Relaxed structures: Fm-3m Pt(100) on Pm-3m LaPd3(100)

9 cells of Pt(100) on 4 of LaPd3(100), with [01-1] along [010]; the film is strained by +0.2% and +0.2% in the plane and −0.3% along its normal. The learned potential PET-MAD placed the film on the substrate, for up to three pairs of terminations. DFT then relaxed up to 6 Å on each side of the interface, with the rest of the substrate held and the rest of the film rigid, and the same atoms of each slab alone.

The interface (La12Pd36Pt54), relaxed in r2SCAN+rVV10:
102
Lattice="8.3675 0 0 0 8.3675 0 0 0 35.84" pbc="T T F"
Pd 4.179 2.089 6.684
Pd 8.363 2.089 6.684
Pd 2.089 4.179 6.683
Pd 6.272 4.179 6.683
Pd 4.179 6.273 6.684
Pd 8.363 6.273 6.684
Pd 2.089 8.363 6.683
Pd 6.272 8.363 6.683
La 0 -0.001 8.602
La 4.184 -0.001 8.602
La 0 4.183 8.602
La 4.184 4.183 8.602
Pd 2.09 2.09 8.705
Pd 6.274 2.09 8.705
Pd 2.09 6.274 8.705
Pd 6.274 6.274 8.705
Pd 0.002 2.092 10.763
Pd 4.186 2.092 10.763
Pd 2.091 4.183 10.762
Pd 6.275 4.183 10.762
Pd 0.002 6.276 10.763
Pd 4.186 6.276 10.763
Pd 2.091 8.366 10.762
Pd 6.275 8.366 10.762
La 4.2 0.014 12.809
La 8.354 0.014 12.809
Pd 2.093 2.09 12.76
Pd 6.277 2.09 12.823
La 4.2 4.167 12.809
La 8.354 4.167 12.809
Pd 6.277 6.274 12.76
Pd 2.094 6.273 12.916
Pd 2.094 0.151 14.838
Pd 2.094 4.026 14.839
Pd 4.341 6.272 14.839
Pd 8.216 6.272 14.839
Pd 6.278 0.06 14.962
Pd 4.25 2.089 14.962
Pd 8.306 2.089 14.962
Pd 6.278 4.117 14.962
Pd 2.095 6.272 16.391
Pd 2.095 2.086 16.897
Pd 6.28 6.271 16.897
La 0.074 4.249 17.057
La 4.117 4.249 17.058
La 0.072 8.294 17.056
La 4.118 8.293 17.057
Pd 6.279 2.087 17.245
Pt 2.099 6.264 19.096
Pt 2.1 0.706 19.324
Pt 2.1 3.452 19.325
Pt 4.911 6.263 19.325
Pt 7.657 6.263 19.324
Pt 4.928 0.72 19.542
Pt 7.642 0.72 19.543
Pt 4.927 3.435 19.538
Pt 7.642 3.434 19.54
Pt 0.74 4.902 21.305
Pt 3.461 4.901 21.305
Pt 0.741 7.621 21.307
Pt 3.461 7.622 21.306
Pt 0.741 2.078 21.442
Pt 3.462 2.078 21.441
Pt 6.284 4.9 21.44
Pt 6.284 7.621 21.442
Pt 6.284 2.078 21.556
Pt 2.102 6.261 23.321
Pt 2.102 0.661 23.351
Pt 4.869 0.661 23.381
Pt 7.701 0.661 23.381
Pt 2.102 3.494 23.35
Pt 4.869 3.493 23.381
Pt 7.701 3.493 23.381
Pt 4.869 6.26 23.35
Pt 7.702 6.26 23.35
Pt 0.708 2.076 25.284
Pt 3.497 2.076 25.284
Pt 6.286 2.076 25.284
Pt 0.708 4.866 25.284
Pt 3.497 4.866 25.284
Pt 6.286 4.866 25.284
Pt 0.708 7.655 25.284
Pt 3.497 7.655 25.284
Pt 6.286 7.655 25.284
Pt 2.103 0.681 27.237
Pt 4.892 0.681 27.237
Pt 7.682 0.681 27.237
Pt 2.103 3.471 27.237
Pt 4.892 3.471 27.237
Pt 7.682 3.471 27.237
Pt 2.103 6.26 27.237
Pt 4.892 6.26 27.237
Pt 7.682 6.26 27.237
Pt 0.71 2.078 29.143
Pt 3.499 2.078 29.143
Pt 6.288 2.078 29.143
Pt 0.71 4.867 29.143
Pt 3.499 4.867 29.143
Pt 6.288 4.867 29.143
Pt 0.71 7.657 29.143
Pt 3.499 7.657 29.143
Pt 6.288 7.657 29.143

The strained slab of Fm-3m Pt(100) alone (Pt54), relaxed in r2SCAN+rVV10:
54
Lattice="8.3675 0 0 0 8.3675 0 0 0 23.04" pbc="T T F"
Pt 2.107 0.676 6.699
Pt 4.896 0.677 6.699
Pt 7.685 0.677 6.699
Pt 2.107 3.466 6.699
Pt 4.896 3.466 6.699
Pt 7.685 3.466 6.699
Pt 2.107 6.255 6.698
Pt 4.896 6.255 6.699
Pt 7.685 6.255 6.699
Pt 0.712 2.071 8.618
Pt 3.502 2.071 8.618
Pt 6.291 2.071 8.618
Pt 0.712 4.86 8.617
Pt 3.502 4.86 8.617
Pt 6.291 4.86 8.618
Pt 0.712 7.649 8.617
Pt 3.502 7.649 8.617
Pt 6.291 7.649 8.618
Pt 2.107 0.676 10.559
Pt 4.896 0.676 10.559
Pt 7.685 0.676 10.559
Pt 2.106 3.465 10.559
Pt 4.896 3.465 10.559
Pt 7.685 3.465 10.559
Pt 2.107 6.254 10.559
Pt 4.896 6.254 10.559
Pt 7.685 6.254 10.559
Pt 0.712 2.07 12.495
Pt 3.501 2.07 12.495
Pt 6.29 2.07 12.495
Pt 0.712 4.859 12.495
Pt 3.501 4.859 12.495
Pt 6.29 4.859 12.495
Pt 0.712 7.648 12.495
Pt 3.501 7.648 12.495
Pt 6.29 7.648 12.495
Pt 2.107 0.675 14.448
Pt 4.896 0.675 14.448
Pt 7.686 0.675 14.448
Pt 2.107 3.464 14.448
Pt 4.896 3.464 14.448
Pt 7.686 3.464 14.448
Pt 2.107 6.253 14.448
Pt 4.896 6.253 14.448
Pt 7.686 6.253 14.448
Pt 0.714 2.072 16.354
Pt 3.503 2.072 16.354
Pt 6.292 2.072 16.354
Pt 0.714 4.861 16.354
Pt 3.503 4.861 16.354
Pt 6.292 4.861 16.354
Pt 0.714 7.65 16.354
Pt 3.503 7.65 16.354
Pt 6.292 7.65 16.354

The interface (La12Pd36Pt54), relaxed in r2SCAN+rVV10:
102
Lattice="8.3675 0 0 0 8.3675 0 0 0 35.84" pbc="T T F"
La 0 0.001 6.735
La 4.184 0.001 6.735
La 0 4.184 6.735
La 4.184 4.184 6.735
Pd 2.091 2.087 7.117
Pd 6.275 2.087 7.117
Pd 2.091 6.271 7.117
Pd 6.275 6.271 7.117
Pd 0.001 2.091 8.939
Pd 4.185 2.091 8.939
Pd 2.091 4.181 8.938
Pd 6.275 4.181 8.938
Pd 0.001 6.275 8.939
Pd 4.185 6.275 8.939
Pd 2.091 8.364 8.938
Pd 6.275 8.364 8.938
Pd 2.089 2.091 11.053
Pd 6.273 2.091 11.053
La 4.179 4.182 11.069
La 8.362 4.182 11.069
Pd 2.089 6.274 11.053
Pd 6.273 6.274 11.053
La 4.179 8.366 11.069
La 8.362 8.366 11.069
Pd 0.017 2.091 13.111
Pd 4.159 2.091 13.111
Pd 2.088 4.202 13.119
Pd 6.271 4.205 13.111
Pd 0.015 6.276 13.119
Pd 4.162 6.276 13.12
Pd 2.088 8.349 13.12
Pd 6.271 8.347 13.111
Pd 6.271 2.093 14.979
Pd 2.088 2.093 15.067
Pd 6.272 6.277 15.068
Pd 2.087 6.276 15.171
La 0.045 4.234 15.289
La 4.13 4.234 15.29
La 0.046 8.32 15.291
La 4.13 8.319 15.291
Pd 6.272 0.203 17.109
Pd 4.379 2.095 17.11
Pd 8.164 2.095 17.109
Pd 6.272 3.989 17.109
Pd 2.088 0.627 17.466
Pd 2.088 3.569 17.464
Pd 4.8 6.28 17.465
Pd 7.744 6.28 17.465
Pt 6.271 2.098 19.241
Pt 0.71 4.903 19.339
Pt 3.465 4.903 19.339
Pt 0.709 7.66 19.339
Pt 3.466 7.66 19.339
Pt 0.714 2.099 19.527
Pt 3.461 2.099 19.527
Pt 6.271 4.908 19.527
Pt 6.271 7.655 19.527
Pt 2.088 0.655 21.4
Pt 4.887 0.714 21.37
Pt 7.656 0.714 21.37
Pt 2.088 3.543 21.4
Pt 4.887 3.483 21.37
Pt 7.656 3.483 21.37
Pt 2.088 6.283 21.355
Pt 4.827 6.282 21.4
Pt 7.715 6.282 21.4
Pt 0.692 2.098 23.319
Pt 3.483 2.098 23.319
Pt 6.272 2.098 23.348
Pt 0.692 4.886 23.344
Pt 3.484 4.886 23.344
Pt 6.272 4.887 23.319
Pt 0.692 7.678 23.344
Pt 3.484 7.678 23.344
Pt 6.272 7.678 23.319
Pt 2.089 0.703 25.263
Pt 4.878 0.703 25.263
Pt 7.667 0.703 25.263
Pt 2.089 3.492 25.263
Pt 4.878 3.492 25.263
Pt 7.667 3.492 25.263
Pt 2.089 6.281 25.263
Pt 4.878 6.281 25.263
Pt 7.667 6.281 25.263
Pt 0.695 2.097 27.217
Pt 3.484 2.097 27.217
Pt 6.273 2.097 27.217
Pt 0.695 4.886 27.217
Pt 3.484 4.886 27.217
Pt 6.273 4.886 27.217
Pt 0.695 7.676 27.217
Pt 3.484 7.676 27.217
Pt 6.273 7.676 27.217
Pt 2.091 0.705 29.122
Pt 4.88 0.705 29.122
Pt 7.669 0.705 29.122
Pt 2.091 3.494 29.122
Pt 4.88 3.494 29.122
Pt 7.669 3.494 29.122
Pt 2.091 6.283 29.122
Pt 4.88 6.283 29.122
Pt 7.669 6.283 29.122
